Relaxed point defects in CuGd3O6 (P-1)

Each is one defect in a periodic cell, named by the atoms that it adds and removes. Nearby atoms may have rearranged, and its site needn't be the most stable one. Unless it was free, the lattice is the bulk crystal's, which may come from another functional.

One O vacancy (Cu8Gd24O47), relaxed in r2SCAN:
79
Lattice="-5.3068 -5.2988 6.5715 -5.106 5.6023 6.68 -9.4199 5.2896 -6.6666" pbc="T T T"
Cu -9.422 5.297 -6.57
Gd -10.342 5.246 -3.254
O -8.347 4.1 -3.232
Gd -12.088 2.521 -1.577
Gd -4.656 2.461 -1.494
Gd -8.388 2.6 -1.537
Gd -11.981 7.916 -1.492
O -10.032 6.664 -1.437
O -10.286 1.115 -1.251
O -6.573 1.145 -1.276
O -10.291 3.901 -0.996
O -6.472 3.92 -1.008
O -13.99 3.903 -0.799
O -13.881 9.408 -0.842
Cu -7.317 0.019 -0.077
Cu -10.908 5.51 -0.057
Cu -11.1 0.056 0.01
O -11.669 7.14 0.745
O -8.027 1.477 0.828
O -4.304 1.491 0.793
O -11.827 1.597 0.78
O -15.272 1.476 1.024
O -8.054 4.248 1.178
O -11.811 -1.006 1.317
Gd -13.568 3.043 1.338
O -11.716 4.406 1.31
O -15.385 4.464 1.295
O -15.33 9.779 1.319
Gd -9.954 2.943 1.452
Gd -6.204 2.971 1.452
Gd -13.487 8.362 1.544
Gd -8.099 0.161 3.021
O -9.988 1.435 3.108
O -6.272 1.512 3.12
Gd -8.019 5.576 3.117
Gd -4.484 0.12 3.178
O -2.641 1.431 3.237
O -9.95 6.882 3.248
O -6.325 -1.306 3.329
O -13.563 6.883 3.252
O -9.815 -1.359 3.383
O -2.692 -1.353 3.378
O -13.597 3.832 3.426
O -17.223 4.077 3.405
O -9.805 4.12 3.388
O -6.228 4.147 3.392
Gd -11.695 5.422 3.43
Gd -11.633 -0.108 3.473
Gd -15.406 5.442 3.459
Gd -6.368 -2.734 5.026
Gd -9.915 2.641 5.045
O -11.964 1.4 5.145
Gd -6.282 2.678 5.087
O -8.126 1.119 5.225
O -4.479 1.209 5.299
O -7.948 6.588 5.343
O -4.579 -4.168 5.41
Gd -13.618 2.89 5.411
O -11.694 4.173 5.684
O -15.553 4.16 5.809
O -8.155 -1.489 5.908
O -8.087 3.964 5.879
Cu -12.611 0.17 6.497
Cu -8.867 0.106 6.581
Cu -5.241 0.2 6.618
Cu -8.743 5.538 6.631
O -9.581 1.683 7.291
O -5.894 1.764 7.36
O -13.28 1.695 7.576
O -13.247 4.421 7.713
O -9.62 -0.902 7.925
O -9.569 4.482 7.882
Gd -7.807 -2.375 8.144
Gd -11.396 3.014 8.132
Gd -7.767 2.991 8.136
Gd -15.186 3.033 8.161
O -11.402 1.622 9.824
O -7.801 1.557 9.881
Gd -9.655 0.142 10.106
